Relaxed surfaces of Rh (Fm-3m)

Miller indices refer to the conventional cell with roughly a = 3.8 Å. A slab's termination, or an adsorbate's site, needn't be the most stable one. Unless it was free, the lattice is the bulk crystal's, which may come from another functional.

A (111) slab with S added as an adsorbate (Rh16S), relaxed in RPBE with the first 8 atoms held:
17
Lattice="5.4492 0 0 -2.7246 4.7191 0 0 0 21.0138" pbc="T T F"
Rh 0 0 5.977
Rh 2.725 0 5.977
Rh -1.362 2.36 5.977
Rh 1.362 2.36 5.977
Rh 0 1.573 8.165
Rh 2.725 1.573 8.165
Rh -1.362 3.933 8.165
Rh 1.362 3.933 8.165
Rh 0.001 3.146 10.343
Rh 1.356 0.783 10.372
Rh 4.093 0.783 10.372
Rh 2.725 3.153 10.372
Rh 2.723 4.718 12.513
Rh 2.723 0.028 12.648
Rh 1.386 2.345 12.648
Rh 4.062 2.345 12.648
S -0.001 3.146 14.253

A (111) slab with S added as an adsorbate (Rh16S), relaxed in RPBE with the first 8 atoms held:
17
Lattice="5.4492 0 0 -2.7246 4.7191 0 0 0 21.0138" pbc="T T F"
Rh 0 0 5.977
Rh 2.725 0 5.977
Rh -1.362 2.36 5.977
Rh 1.362 2.36 5.977
Rh 0 1.573 8.165
Rh 2.725 1.573 8.165
Rh -1.362 3.933 8.165
Rh 1.362 3.933 8.165
Rh 1.366 0.784 10.363
Rh 4.083 0.784 10.363
Rh 2.725 3.146 10.364
Rh 0 3.15 10.363
Rh 2.725 0 12.569
Rh 1.383 2.372 12.614
Rh 4.066 2.372 12.614
Rh 2.725 4.695 12.614
S 0 1.573 14.243
